Relaxed point defects in ZnGe2BeAs4 (P-42c)

Each is one defect in a periodic cell, named by the atoms that it adds and removes. Nearby atoms may have rearranged, and its site needn't be the most stable one. Unless it was free, the lattice is the bulk crystal's, which may come from another functional.

Ga in place of one Ge atom (As64Be16GaGe31Zn16, charge -1), relaxed in r2SCAN:
128
Lattice="-11.0493 -11.0493 0 11.0493 -11.0493 0 0 -11.0493 11.075" pbc="T T T"
Zn 0.024 -22.083 0.026
Ge -2.747 -19.327 0
Ga 2.764 -19.325 0
Zn -5.518 -16.572 0.001
Zn 5.511 -16.589 0.02
Ge 8.29 -13.804 0.009
Zn 5.53 -11.052 -0.001
Zn 0.002 -11.049 -0.001
Ge -2.773 -8.28 0.001
Ge 2.764 -8.279 0.002
Zn 0.004 -5.52 0.001
As 1.454 -20.807 1.446
As -1.41 -17.858 1.444
As 4.085 -17.853 1.447
As -4.084 -15.284 1.434
As 1.441 -15.3 1.432
As 6.961 -15.295 1.427
As -6.952 -12.315 1.438
As -1.426 -12.331 1.439
As 4.101 -12.336 1.437
As 9.626 -12.327 1.434
As -4.102 -9.761 1.436
As 1.437 -9.764 1.436
As 6.968 -9.764 1.431
As -1.427 -6.805 1.436
As 4.101 -6.805 1.441
As 1.441 -4.232 1.432
Be 2.739 -22.103 2.773
Ge 0.014 -19.37 2.763
Ge 5.507 -19.316 2.757
Be -2.758 -16.588 2.765
Be 2.778 -16.592 2.773
Ge -5.528 -13.81 2.764
Ge 0.005 -13.823 2.765
Ge 5.529 -13.824 2.768
Be -2.769 -11.054 2.764
Be 2.763 -11.063 2.768
Be 8.287 -11.062 2.771
Ge -0.003 -8.291 2.771
Ge 5.528 -8.296 2.768
Be -2.769 -5.537 2.771
Be 2.76 -5.531 2.769
Ge -0.003 -2.766 2.77
As 1.424 -23.382 4.105
As -1.438 -20.815 4.104
As 4.09 -20.813 4.097
As -4.099 -17.853 4.097
As 1.417 -17.855 4.098
As 6.944 -17.859 4.099
As -6.96 -15.287 4.1
As -1.435 -15.291 4.102
As 4.087 -15.29 4.103
As 9.612 -15.295 4.1
As -4.104 -12.324 4.1
As 1.423 -12.33 4.099
As 6.948 -12.331 4.098
As -1.442 -9.764 4.102
As 4.087 -9.764 4.101
As 1.425 -6.805 4.098
Zn -0.002 -27.622 5.542
Ge -2.761 -24.855 5.534
Ge 2.754 -24.856 5.535
Zn -0.004 -22.098 5.541
Zn 5.516 -22.093 5.54
Ge -8.286 -19.326 5.54
Ge -2.762 -19.334 5.532
Ge 2.762 -19.328 5.528
Ge 8.285 -19.318 5.534
Zn -5.528 -16.574 5.537
Zn 0.001 -16.573 5.542
Zn 5.523 -16.573 5.538
Ge -2.761 -13.8 5.534
Ge 2.77 -13.802 5.535
Zn 5.522 -11.051 5.539
Zn 0 -11.043 5.537
As 1.294 -26.191 6.967
As -1.278 -23.532 6.986
As 4.244 -23.533 6.984
As -4.232 -20.665 6.96
As 1.29 -20.661 6.966
As 6.814 -20.662 6.964
As -6.802 -18 6.985
As -1.28 -18.006 6.984
As 4.243 -18.006 6.986
As 9.771 -18.008 6.982
As -4.236 -15.136 6.964
As 1.288 -15.132 6.966
As 6.815 -15.14 6.966
As -1.278 -12.475 6.986
As 4.244 -12.481 6.982
As 1.293 -9.617 6.966
Ge -2.756 -27.618 8.309
Ge 2.74 -27.636 8.316
Be -0.001 -24.883 8.308
Ge -8.259 -22.078 8.315
Ge -2.762 -22.097 8.309
Ge 2.76 -22.097 8.307
Ge 8.294 -22.085 8.314
Be -5.53 -19.373 8.302
Be -0.002 -19.354 8.309
Be 5.526 -19.352 8.309
Be -11.041 -19.334 8.305
Ge -2.765 -16.572 8.308
Ge 2.765 -16.564 8.307
Be -5.529 -13.831 8.312
Be 0.002 -13.821 8.313
Be 5.525 -13.826 8.306
As 1.282 -29.066 9.62
As 4.239 -26.205 9.643
As -4.249 -23.526 9.634
As 1.279 -23.532 9.631
As 6.809 -23.53 9.628
As 4.238 -20.666 9.649
As -6.815 -20.648 9.636
As -4.256 -18.005 9.625
As 1.281 -18.002 9.629
As 6.808 -18.004 9.631
As -1.289 -15.138 9.649
As 1.282 -12.462 9.625
As -1.281 -26.193 9.656
As -1.29 -20.663 9.651
As 9.781 -20.663 9.652
As 4.239 -15.137 9.652
Zn -5.538 -22.077 11.05
Zn 0.018 -27.642 11.054
Ge -2.76 -24.852 11.066
Ge 2.768 -24.865 11.071
Ge -8.286 -24.839 11.072

One As vacancy (As31Be8Ge16Zn8, charge -1), loosely relaxed in r2SCAN:
63
Lattice="11.0493 0 0 0 11.0493 0 0 0 11.075" pbc="T T T"
Ge 8.283 2.82 0.008
Zn 5.479 5.495 0.027
Zn 11.015 5.477 0
Zn 0.12 0.177 0.101
Ge 2.526 2.414 0.074
As 6.957 1.301 1.414
As 3.975 4.137 1.379
As 1.435 6.793 1.403
As 6.98 6.818 1.41
As 4.121 9.754 1.412
As 9.602 4.232 1.487
As 9.672 9.855 1.488
Ge 0.104 2.516 2.508
Ge 5.51 2.794 2.717
Ge 0.025 8.281 2.75
Be 8.257 0.046 2.813
Be 2.736 5.482 2.768
Be 8.27 5.538 2.772
Ge 5.549 8.268 2.762
Be 2.973 10.771 2.998
As 1.371 4.172 4.016
As 4.094 1.307 4.08
As 9.601 1.324 4.074
As 6.935 4.246 4.096
As 4.096 6.78 4.068
As 9.644 6.806 4.085
As 6.948 9.762 4.108
As 1.388 9.759 4.152
Zn 5.528 0.003 5.548
Zn 10.988 0.062 5.542
Ge 8.285 2.746 5.51
Ge 2.713 2.79 5.498
Zn 0.041 5.506 5.513
Zn 5.531 5.535 5.54
Ge 2.778 8.248 5.537
Ge 8.309 8.291 5.526
As 4.215 4.104 6.933
As 9.755 4.101 6.934
As 1.27 1.462 6.98
As 6.793 1.469 7.001
As 1.272 6.976 7.007
As 6.813 6.99 6.978
As 4.233 9.603 6.954
As 9.763 9.631 6.982
Ge 2.799 0.028 8.281
Ge 8.297 0.023 8.325
Be 5.509 2.812 8.294
Be 11.038 2.833 8.316
Ge 2.744 5.499 8.325
Ge 8.297 5.536 8.286
Be 5.527 8.317 8.323
Be 0.004 8.352 8.35
As 4.249 1.475 9.582
As 6.803 4.13 9.634
As 4.251 6.944 9.622
As 9.794 6.954 9.629
As 9.796 1.484 9.669
As 1.302 4.061 9.674
As 6.832 9.638 9.659
As 1.312 9.714 9.7
Zn 5.521 0.059 11.023
Ge 2.768 8.276 11.06
Ge 8.345 8.324 11.063

One Be vacancy (As32Be7Ge16Zn8, charge -2), loosely relaxed in r2SCAN:
63
Lattice="11.0493 0 0 0 11.0493 0 0 0 11.075" pbc="T T T"
Zn 5.524 5.524 0.006
Zn 11.041 5.519 0.003
Ge 2.796 8.32 0.023
Zn 0.042 0.048 0.055
Zn 5.46 11.001 0.069
As 6.953 1.293 1.422
As 4.076 4.245 1.44
As 9.581 4.252 1.442
As 1.43 6.813 1.416
As 6.957 6.82 1.434
As 1.538 1.263 1.477
As 9.618 9.759 1.454
As 3.945 9.857 1.574
Ge 0.041 2.753 2.698
Ge 5.496 8.332 2.734
Be 8.268 0.012 2.779
Ge 5.522 2.762 2.793
Be 2.741 5.542 2.781
Be 8.253 5.534 2.783
Ge 0.015 8.282 2.809
As 4.054 1.239 3.982
As 1.513 9.749 4.03
As 9.668 1.269 4.063
As 1.429 4.233 4.107
As 6.966 4.238 4.116
As 4.119 6.799 4.092
As 9.616 6.775 4.086
As 6.942 9.77 4.117
Zn 5.478 0.055 5.506
Ge 2.823 2.727 5.483
Ge 8.312 2.731 5.508
Zn 0.008 5.523 5.545
Zn 5.537 5.526 5.546
Ge 2.722 8.271 5.516
Ge 8.295 8.276 5.514
Zn 0.061 10.994 5.487
As 1.296 1.44 6.95
As 4.224 9.609 6.938
As 9.769 9.615 6.945
As 6.805 1.444 6.976
As 4.238 4.089 6.963
As 9.762 4.072 6.954
As 1.28 6.959 7.006
As 6.805 6.988 6.988
Be 5.513 2.78 8.317
Be 11.046 2.764 8.304
Ge 2.76 5.511 8.305
Ge 8.282 5.515 8.284
Be 5.496 8.317 8.323
Be 11.036 8.313 8.322
Ge 2.758 11.041 8.293
Ge 8.277 11.033 8.299
As 4.252 1.411 9.63
As 9.779 1.403 9.625
As 1.28 4.096 9.634
As 6.813 4.099 9.645
As 4.237 6.947 9.633
As 9.763 6.942 9.618
As 1.281 9.629 9.66
As 6.787 9.627 9.674
Ge 2.74 2.747 11.065
Ge 8.294 2.75 11.059
Ge 8.293 8.281 11.071

One Zn vacancy (As32Be8Ge16Zn7, charge -2), loosely relaxed in r2SCAN:
63
Lattice="11.0493 0 0 0 11.0493 0 0 0 11.075" pbc="T T T"
Ge 2.745 2.702 0.014
Zn 5.52 5.523 0.007
Zn 11.045 5.519 0.013
Ge 8.322 8.324 0.013
Zn 5.519 11.045 0.002
As 1.279 1.171 1.24
As 9.784 9.833 1.281
As 6.998 1.279 1.395
As 4.075 4.227 1.446
As 9.607 4.217 1.447
As 1.444 6.812 1.433
As 6.971 6.82 1.421
As 4.054 9.767 1.435
Be 2.671 0.041 2.709
Ge 0.08 2.735 2.714
Ge 5.549 2.747 2.735
Ge 5.529 8.3 2.743
Ge 11.019 8.298 2.735
Be 8.345 11.022 2.705
Be 2.752 5.537 2.785
Be 8.268 5.523 2.777
As 4.08 1.274 4.045
As 9.661 1.276 4.053
As 6.951 4.227 4.111
As 1.434 4.256 4.128
As 4.116 6.81 4.087
As 9.633 6.778 4.101
As 1.415 9.754 4.096
As 6.985 9.764 4.075
Zn 0.004 0.004 5.542
Zn 5.525 0.002 5.502
Ge 8.311 2.734 5.509
Ge 2.771 2.754 5.523
Zn 5.53 5.528 5.543
Ge 2.769 8.293 5.527
Ge 8.304 8.275 5.523
Zn 0.007 5.53 5.6
As 1.284 1.453 6.986
As 6.795 1.457 6.961
As 4.228 4.1 6.963
As 9.762 4.051 6.993
As 1.265 7.033 7.033
As 6.806 6.976 6.984
As 4.23 9.63 6.964
As 9.752 9.619 6.965
Ge 8.301 0.032 8.312
Be 5.511 2.791 8.313
Ge 2.737 5.523 8.31
Ge 8.287 5.517 8.302
Be 5.501 8.309 8.321
Ge 2.698 11.017 8.345
Be 11.008 2.712 8.382
Be 11.033 8.402 8.411
As 4.244 1.416 9.608
As 9.765 6.95 9.634
As 4.22 6.953 9.637
As 6.816 9.624 9.636
As 9.905 1.204 9.744
As 1.286 4.079 9.66
As 6.826 4.089 9.652
As 1.099 9.867 9.866
Ge 8.376 2.7 11.005
Ge 2.685 8.339 11.033

One Ge vacancy (As32Be8Ge15Zn8, charge -4), loosely relaxed in r2SCAN:
63
Lattice="11.0493 0 0 0 11.0493 0 0 0 11.075" pbc="T T T"
Zn 0.08 0.051 0.11
Zn 5.425 5.482 0.115
As 1.594 1.408 1.319
As 6.935 1.298 1.444
As 3.982 4.076 1.361
As 9.66 4.198 1.441
As 1.454 6.749 1.378
As 6.977 6.8 1.403
As 4.07 9.788 1.427
As 9.6 9.764 1.426
Be 2.687 0.064 2.74
Ge 0.093 2.626 2.694
Ge 5.494 2.867 2.727
Be 2.821 5.465 2.726
Ge 0.042 8.279 2.707
Ge 5.524 8.282 2.731
Be 8.264 0.012 2.782
Be 8.302 5.511 2.756
As 4.135 1.286 4.076
As 9.608 1.291 4.094
As 1.432 4.204 4.081
As 6.998 4.227 4.115
As 4.107 6.783 4.062
As 9.662 6.796 4.062
As 1.435 9.772 4.084
As 6.933 9.764 4.12
Zn 0.001 0.006 5.529
Ge 2.78 2.749 5.523
Zn 0.037 5.515 5.537
Zn 5.536 5.513 5.529
Ge 2.792 8.304 5.501
Ge 8.305 8.273 5.52
Zn 5.512 0.011 5.59
Ge 8.281 2.737 5.556
As 1.303 7.009 6.946
As 1.288 1.435 6.977
As 6.752 1.481 7.049
As 4.229 4.11 6.966
As 9.77 4.082 6.958
As 6.802 6.978 6.994
As 4.2 9.629 6.996
As 9.751 9.624 6.979
Ge 8.255 0.02 8.326
Be 0.033 2.845 8.331
Ge 2.656 5.479 8.311
Ge 8.286 5.501 8.312
Be 0 8.303 8.323
Be 5.491 8.326 8.337
Ge 2.832 0.09 8.377
Be 5.411 2.764 8.41
As 9.805 1.415 9.637
As 4.234 6.904 9.608
As 9.808 6.9 9.638
As 1.287 9.653 9.64
As 1.471 3.937 9.655
As 6.778 4.116 9.686
As 6.755 9.677 9.681
As 4.009 1.627 9.795
Zn 5.418 0.138 11.01
Zn 0.092 5.362 10.965
Ge 2.766 8.275 11.042
Ge 8.293 8.281 11.033
Ge 8.293 2.746 11.073

One Ge vacancy (As32Be8Ge15Zn8, charge -2, atomic moments summing to 1.2 μB), loosely relaxed in r2SCAN:
63
Lattice="11.0493 0 0 0 11.0493 0 0 0 11.075" pbc="T T T"
Zn 0.081 0.057 0.056
Zn 5.451 5.454 0.06
As 6.929 1.3 1.411
As 1.565 1.396 1.393
As 3.982 4.143 1.448
As 9.645 4.218 1.441
As 1.456 6.773 1.394
As 6.959 6.794 1.417
As 4.076 9.793 1.411
As 9.616 9.782 1.441
Ge 0.052 2.69 2.736
Ge 5.507 2.817 2.748
Ge 0.036 8.28 2.719
Ge 5.524 8.297 2.73
Be 2.745 0.044 2.77
Be 8.255 0.015 2.768
Be 2.773 5.502 2.78
Be 8.292 5.512 2.761
As 4.142 1.272 4.1
As 9.605 1.285 4.092
As 1.419 4.22 4.109
As 6.99 4.229 4.115
As 4.114 6.801 4.073
As 9.649 6.801 4.068
As 1.43 9.765 4.09
As 6.939 9.769 4.109
Ge 2.775 2.747 5.523
Zn 0.015 5.527 5.542
Zn 5.543 5.523 5.526
Ge 2.797 8.296 5.515
Ge 8.297 8.274 5.518
Zn 11.045 11.048 5.523
Ge 8.284 2.735 5.557
Zn 5.524 11.043 5.593
As 4.253 4.093 6.941
As 1.294 1.411 6.957
As 6.773 1.459 7.033
As 9.778 4.092 6.968
As 1.292 6.993 6.96
As 6.805 6.973 6.991
As 4.215 9.615 6.995
As 9.761 9.609 6.963
Be 0.027 2.766 8.295
Ge 2.727 5.481 8.281
Ge 8.282 5.502 8.313
Be 0.006 8.304 8.323
Be 5.508 8.313 8.336
Ge 8.268 11.042 8.307
Ge 2.833 0.073 8.359
Be 5.428 2.742 8.389
As 9.792 1.404 9.623
As 1.409 3.975 9.606
As 4.243 6.905 9.617
As 9.804 6.906 9.63
As 1.298 9.649 9.637
As 6.793 4.088 9.667
As 6.771 9.666 9.673
As 3.941 1.674 9.766
Zn 5.407 0.154 10.982
Zn 0.087 5.403 11.009
Ge 2.77 8.278 11.045
Ge 8.296 8.283 11.042
Ge 8.306 2.749 11.067

One Ge vacancy (As32Be8Ge15Zn8, charge -3, atomic moments summing to 0.6 μB), loosely relaxed in r2SCAN:
63
Lattice="11.0493 0 0 0 11.0493 0 0 0 11.075" pbc="T T T"
Ge 8.3 2.746 0
Zn 0.108 0.069 0.059
Zn 5.399 5.448 0.062
As 6.934 1.293 1.433
As 1.619 1.421 1.371
As 3.95 4.088 1.434
As 9.658 4.214 1.435
As 1.445 6.753 1.382
As 6.95 6.787 1.401
As 4.082 9.788 1.426
As 9.622 9.777 1.429
Ge 0.074 2.676 2.726
Be 8.288 5.512 2.744
Ge 0.043 8.279 2.712
Ge 5.521 8.284 2.734
Be 8.269 0.017 2.771
Be 2.73 0.056 2.766
Ge 5.5 2.824 2.753
Be 2.779 5.491 2.771
As 4.14 1.271 4.108
As 9.613 1.289 4.09
As 1.419 4.221 4.111
As 6.987 4.234 4.106
As 4.11 6.792 4.076
As 9.644 6.803 4.055
As 1.428 9.778 4.082
As 6.944 9.763 4.111
Zn 0.002 0.011 5.533
Ge 8.279 2.745 5.548
Ge 2.778 2.751 5.534
Zn 0.01 5.534 5.541
Zn 5.535 5.512 5.534
Ge 2.783 8.308 5.499
Ge 8.303 8.276 5.523
Zn 5.527 11.043 5.599
As 1.292 7.016 6.942
As 1.288 1.434 6.98
As 6.77 1.469 7.035
As 4.229 4.109 6.967
As 9.762 4.09 6.955
As 6.801 6.975 6.993
As 4.207 9.613 6.989
As 9.757 9.623 6.975
Ge 8.267 0.012 8.322
Be 0.032 2.851 8.32
Ge 2.648 5.481 8.297
Ge 8.282 5.504 8.312
Be 5.496 8.315 8.337
Be 11.048 8.307 8.323
Ge 2.837 0.074 8.36
Be 5.42 2.752 8.39
As 9.807 1.428 9.628
As 1.47 3.94 9.647
As 4.218 6.9 9.603
As 9.811 6.896 9.635
As 1.305 9.647 9.639
As 6.784 4.096 9.677
As 6.76 9.674 9.672
As 4.023 1.599 9.76
Zn 5.424 0.129 11
Zn 0.1 5.365 10.959
Ge 8.296 8.279 11.015
Ge 2.772 8.271 11.054

One Ge vacancy (As32Be8Ge15Zn8, charge -1, atomic moments summing to 0.6 μB), loosely relaxed in r2SCAN:
63
Lattice="11.0493 0 0 0 11.0493 0 0 0 11.075" pbc="T T T"
Zn 0.111 0.069 0.031
Zn 5.418 5.434 0.041
As 6.922 1.302 1.405
As 1.619 1.429 1.394
As 9.654 4.221 1.436
As 1.45 6.775 1.398
As 6.949 6.782 1.421
As 4.08 9.789 1.413
As 9.625 9.791 1.446
As 3.939 4.121 1.484
Ge 0.065 2.714 2.741
Be 8.292 5.505 2.75
Ge 0.037 8.281 2.719
Ge 5.525 8.297 2.73
Be 2.767 0.049 2.771
Be 8.253 0.02 2.754
Ge 5.505 2.798 2.761
Be 2.747 5.509 2.797
As 4.147 1.261 4.121
As 9.613 1.281 4.081
As 1.413 4.233 4.131
As 6.987 4.238 4.114
As 4.117 6.801 4.077
As 9.64 6.805 4.065
As 1.426 9.773 4.084
As 6.948 9.766 4.108
Zn 11.046 -0.001 5.521
Ge 2.772 2.745 5.524
Ge 8.286 2.738 5.548
Zn 5.541 5.52 5.529
Zn 11.048 5.534 5.547
Ge 2.794 8.302 5.509
Ge 8.296 8.272 5.518
Zn 5.54 11.039 5.6
As 4.248 4.088 6.947
As 1.291 1.412 6.96
As 6.786 1.461 7.036
As 9.771 4.093 6.975
As 1.285 6.999 6.954
As 6.8 6.972 6.993
As 4.221 9.61 6.993
As 9.763 9.608 6.961
Be 0.021 2.765 8.289
Ge 2.723 5.491 8.269
Ge 8.276 5.506 8.312
Be 0.001 8.305 8.317
Be 5.51 8.309 8.335
Ge 8.275 11.038 8.308
Ge 2.831 0.065 8.351
Be 5.427 2.742 8.39
As 9.793 1.409 9.628
As 1.421 3.969 9.596
As 4.234 6.906 9.62
As 9.811 6.898 9.631
As 1.306 9.641 9.638
As 6.793 4.082 9.673
As 6.771 9.665 9.672
As 3.915 1.672 9.774
Zn 5.401 0.149 10.979
Zn 0.103 5.399 11.003
Ge 8.299 8.279 11.021
Ge 8.309 2.751 11.072
Ge 2.769 8.276 11.054

One interstitial As atom (As33Be8Ge16Zn8, charge +1), loosely relaxed in r2SCAN:
65
Lattice="11.0493 0 0 0 11.0493 0 0 0 11.075" pbc="T T T"
Ge 8.311 2.742 0.018
Zn 0.008 5.511 0.007
Zn 5.526 5.468 0.013
Ge 2.81 8.233 0.008
Ge 8.257 8.22 0.014
Zn 5.54 11.019 0.044
As 0.764 2.214 0.518
As 6.985 1.262 1.441
As 1.454 6.779 1.435
As 6.934 6.759 1.441
As 4.101 4.234 1.491
As 9.546 4.312 1.486
As 4.101 9.728 1.467
As 9.551 9.693 1.493
As 0.961 0.591 2.225
Be 8.264 0.006 2.824
Ge 5.56 2.734 2.777
Be 2.748 5.525 2.802
Be 8.222 5.537 2.843
Ge 0.015 8.231 2.79
Ge 5.544 8.247 2.787
Ge 10.912 2.845 2.98
Be 2.899 10.893 2.951
As 4.155 1.265 4.124
As 6.946 4.212 4.144
As 4.12 6.771 4.108
As 9.627 6.765 4.114
As 6.967 9.725 4.127
As 9.545 1.262 4.229
As 1.458 4.236 4.166
As 1.431 9.661 4.207
Ge 2.808 2.734 5.558
Ge 8.233 2.745 5.619
Zn 5.543 5.514 5.557
Zn 11.042 5.507 5.59
Ge 2.79 8.208 5.584
Ge 8.304 8.25 5.554
Zn 0.011 11.032 5.596
Zn 5.549 11.007 5.566
As 1.31 1.435 7.005
As 6.769 1.412 7.03
As 4.267 4.077 6.978
As 9.749 4.063 6.998
As 1.278 6.983 6.991
As 6.809 6.953 7.003
As 4.259 9.569 6.976
As 9.756 9.587 6.992
Ge 2.798 5.593 8.223
Be 0.029 2.791 8.322
Be 5.529 2.767 8.335
Ge 8.289 5.508 8.322
Be 5.527 8.285 8.34
Ge 2.792 11.017 8.299
Ge 8.247 10.994 8.314
Be 11.028 8.297 8.355
As 1.343 4.213 9.53
As 4.302 1.37 9.616
As 9.783 1.388 9.607
As 4.286 6.914 9.629
As 9.765 6.927 9.646
As 6.835 4.061 9.662
As 1.346 9.581 9.661
As 6.793 9.583 9.672
Ge 2.933 2.919 10.881
Zn 10.967 10.851 11.042

One interstitial As atom (As33Be8Ge16Zn8, charge +3), relaxed in r2SCAN:
65
Lattice="11.0493 0 0 0 11.0493 0 0 0 11.075" pbc="T T T"
Zn 5.513 5.529 0.01
Zn 11.005 5.562 0.036
Zn 10.996 10.997 0.004
As 4.146 1 1.382
As 1.351 1.361 1.386
As 1.423 6.833 1.433
As 6.974 6.807 1.407
As 6.983 1.354 1.49
As 4.053 4.296 1.461
As 9.577 4.266 1.456
As 9.581 9.766 1.466
As 3.962 9.581 1.558
Ge 11.02 2.835 2.817
Be 2.733 5.579 2.796
Be 8.285 5.581 2.8
Ge 11.042 8.307 2.774
Be 8.275 11.039 2.817
Ge 5.587 2.918 2.869
Ge 5.638 8.237 2.852
Be 2.62 11.009 2.876
As 9.606 1.314 4.098
As 1.407 4.303 4.129
As 4.104 6.812 4.111
As 9.641 6.819 4.095
As 4.144 1.34 4.171
As 7.003 4.349 4.191
As 1.352 9.774 4.179
As 6.975 9.783 4.15
Ge 2.756 8.298 5.53
Ge 8.306 8.276 5.541
Zn 10.999 0.06 5.587
Ge 2.703 2.811 5.554
Ge 8.292 2.79 5.558
Zn 5.486 5.537 5.605
Zn 11.022 5.551 5.578
Zn 5.547 11.017 5.598
As 1.252 1.486 7.006
As 6.797 1.466 6.994
As 4.216 4.07 6.996
As 9.755 4.099 6.981
As 1.27 7.007 6.967
As 6.804 6.982 6.982
As 4.222 9.61 6.97
As 9.759 9.616 6.959
Ge 8.307 0.012 8.272
Be 5.557 2.806 8.341
Be 10.998 2.809 8.335
Ge 8.282 5.541 8.292
Ge 2.734 5.558 8.262
Be 5.483 8.283 8.294
Be 11.017 8.316 8.304
Ge 2.723 11.034 8.271
As 9.768 1.419 9.643
As 4.182 1.45 9.631
As 6.813 4.135 9.647
As 1.206 4.205 9.59
As 4.252 6.927 9.609
As 9.781 6.948 9.61
As 6.893 9.526 9.561
As 1.243 9.646 9.617
Zn 5.734 10.943 10.934
Ge 8.3 2.798 11.033
Ge 2.658 2.907 10.996
Ge 2.68 8.227 10.951
Ge 8.337 8.254 11.071

One interstitial As atom (As33Be8Ge16Zn8, charge -1), loosely relaxed in r2SCAN:
65
Lattice="11.0493 0 0 0 11.0493 0 0 0 11.075" pbc="T T T"
Zn 5.519 0.003 0.009
Zn 10.994 5.513 0.012
Ge 8.226 8.285 0.006
As 0.883 2.287 0.406
As 6.975 1.296 1.398
As 4.129 4.289 1.437
As 1.428 6.819 1.391
As 6.902 6.794 1.405
As 4.097 9.752 1.442
As 9.569 9.775 1.427
As 9.51 4.308 1.506
As 1.006 0.587 2.19
Ge 5.566 2.786 2.73
Be 2.734 5.553 2.749
Be 8.261 0.049 2.8
Ge 11.025 2.739 2.814
Be 8.183 5.572 2.78
Ge 0.011 8.311 2.751
Ge 5.528 8.276 2.754
Be 2.888 10.915 2.901
As 9.61 6.805 4.048
As 4.142 1.312 4.062
As 1.44 4.239 4.074
As 6.923 4.265 4.118
As 4.089 6.807 4.074
As 6.962 9.758 4.084
As 9.504 1.347 4.177
As 1.412 9.725 4.194
Zn 5.529 0 5.493
Zn 10.992 0.047 5.544
Ge 2.774 2.769 5.501
Zn 5.51 5.548 5.53
Zn 11.03 5.514 5.499
Ge 8.305 8.29 5.515
Ge 8.202 2.785 5.577
Ge 2.756 8.258 5.554
As 4.23 4.11 6.943
As 1.245 7.008 6.936
As 4.25 9.613 6.931
As 1.282 1.473 6.971
As 6.718 1.458 6.959
As 9.751 4.091 6.956
As 6.803 6.99 6.96
As 9.722 9.644 6.971
Ge 2.758 5.635 8.19
Ge 2.78 0.012 8.262
Ge 8.193 0.027 8.276
Be 0.017 2.828 8.323
Be 5.519 2.798 8.277
Ge 8.291 5.544 8.28
Be 5.516 8.332 8.292
Be 11.003 8.33 8.321
As 1.323 4.265 9.511
As 4.322 1.411 9.555
As 9.762 1.4 9.586
As 6.826 4.099 9.608
As 4.266 6.965 9.572
As 9.738 6.969 9.635
As 1.327 9.623 9.623
As 6.765 9.623 9.625
Ge 2.97 2.951 10.822
Zn 5.527 5.525 11.019
Ge 2.793 8.274 11.045
Zn 11.031 10.962 11.02
Ge 8.306 2.796 11.063

One interstitial As atom (As33Be8Ge16Zn8, charge -3), loosely relaxed in r2SCAN:
65
Lattice="11.0493 0 0 0 11.0493 0 0 0 11.075" pbc="T T T"
Ge 8.302 8.239 0.018
Ge 8.221 2.736 0.05
Ge 2.708 8.236 0.066
As 3.329 1.667 0.685
Ge 2.164 3.755 0.739
As 6.932 1.17 1.426
As 9.611 4.232 1.402
As 6.992 6.74 1.403
As 9.607 9.731 1.429
As 1.403 6.682 1.481
As 4.143 9.67 1.484
As 1.254 0.774 1.555
As 4.312 4.615 1.647
Ge 0.194 2.817 2.57
Ge 5.51 2.743 2.731
Be 8.298 0.018 2.777
Be 8.303 5.494 2.786
Ge 0.018 8.25 2.772
Ge 5.579 8.222 2.775
Be 2.786 5.646 2.934
Be 2.802 10.897 2.886
As 9.697 1.31 4.008
As 6.97 9.763 4.046
As 4.072 1.292 4.111
As 1.479 4.244 4.092
As 7.001 4.175 4.095
As 9.603 6.811 4.1
As 4.14 6.848 4.204
As 1.467 9.677 4.17
Zn 0.01 0.018 5.482
Ge 8.349 2.725 5.504
Zn 0.003 5.51 5.488
Zn 5.591 5.473 5.525
Ge 8.278 8.324 5.548
Zn 5.542 11.047 5.49
Ge 2.76 2.787 5.59
Ge 2.795 8.276 5.62
As 9.833 9.624 6.948
As 1.282 1.403 6.981
As 6.825 1.42 6.964
As 4.308 4.087 6.99
As 9.807 4.061 6.955
As 1.299 6.927 6.957
As 6.823 6.934 6.973
As 4.293 9.609 6.97
Ge 2.724 10.965 8.24
Be 11.041 2.746 8.319
Be 5.496 2.758 8.322
Ge 2.783 5.524 8.276
Ge 8.283 5.488 8.272
Be 5.522 8.264 8.315
Be 11.034 8.273 8.27
Ge 8.317 11.022 8.28
As 4.236 1.277 9.516
As 1.306 4.123 9.528
As 9.733 1.442 9.631
As 6.818 4.05 9.592
As 4.215 6.965 9.623
As 9.743 6.959 9.582
As 1.297 9.538 9.576
As 6.871 9.546 9.612
Zn 5.583 5.557 10.946
Zn 10.938 10.905 10.904
Zn 10.988 5.517 10.966
Zn 5.564 10.918 11.003

One interstitial As atom (As33Be8Ge16Zn8, charge +2, atomic moments summing to 0.6 μB), loosely relaxed in r2SCAN:
65
Lattice="11.0493 0 0 0 11.0493 0 0 0 11.075" pbc="T T T"
Ge 2.724 2.799 0.011
Zn 5.511 5.528 0.009
Zn 11.024 5.526 0.004
Ge 8.339 8.259 0.01
Zn 11.019 11.047 0.019
As 9.575 4.285 1.448
As 1.403 6.813 1.424
As 6.972 6.803 1.41
As 4.389 0.739 1.486
As 1.36 1.325 1.456
As 6.98 1.359 1.491
As 4.06 4.289 1.468
As 9.591 9.777 1.461
As 3.846 9.516 1.668
Ge 11.005 2.827 2.788
Be 2.719 5.564 2.787
Be 8.281 5.583 2.801
Ge 5.599 8.22 2.844
Ge 11.037 8.302 2.777
Be 8.252 11.027 2.801
Be 2.571 0.055 2.945
Ge 5.547 2.919 2.889
As 9.588 1.312 4.075
As 1.39 4.293 4.119
As 4.094 6.783 4.116
As 9.629 6.821 4.105
As 6.938 9.786 4.138
As 4.097 1.356 4.213
As 7.006 4.338 4.187
As 1.356 9.754 4.195
Ge 2.76 8.275 5.547
Ge 8.288 8.293 5.533
Zn 10.99 0.067 5.551
Ge 2.693 2.836 5.578
Ge 8.3 2.784 5.557
Zn 5.504 5.551 5.594
Zn 11.025 5.552 5.578
Zn 5.531 11.047 5.59
As 9.771 9.619 6.938
As 1.223 1.486 6.99
As 6.805 1.469 6.991
As 4.214 4.119 6.981
As 9.76 4.102 6.987
As 1.268 6.991 6.995
As 6.799 6.996 6.988
As 4.22 9.616 6.965
Ge 2.711 0.001 8.243
Ge 8.322 0.009 8.258
Be 5.537 2.839 8.287
Be 11.012 2.81 8.35
Ge 2.731 5.537 8.3
Ge 8.278 5.547 8.292
Be 5.477 8.293 8.301
Be 11.017 8.325 8.308
As 4.169 1.498 9.527
As 9.766 1.422 9.636
As 1.27 4.124 9.648
As 6.801 4.137 9.632
As 4.249 6.934 9.614
As 9.784 6.946 9.616
As 6.907 9.523 9.561
As 1.241 9.665 9.621
Zn 5.83 0.162 10.654
Ge 8.304 2.815 11.024
Ge 2.668 8.222 10.957
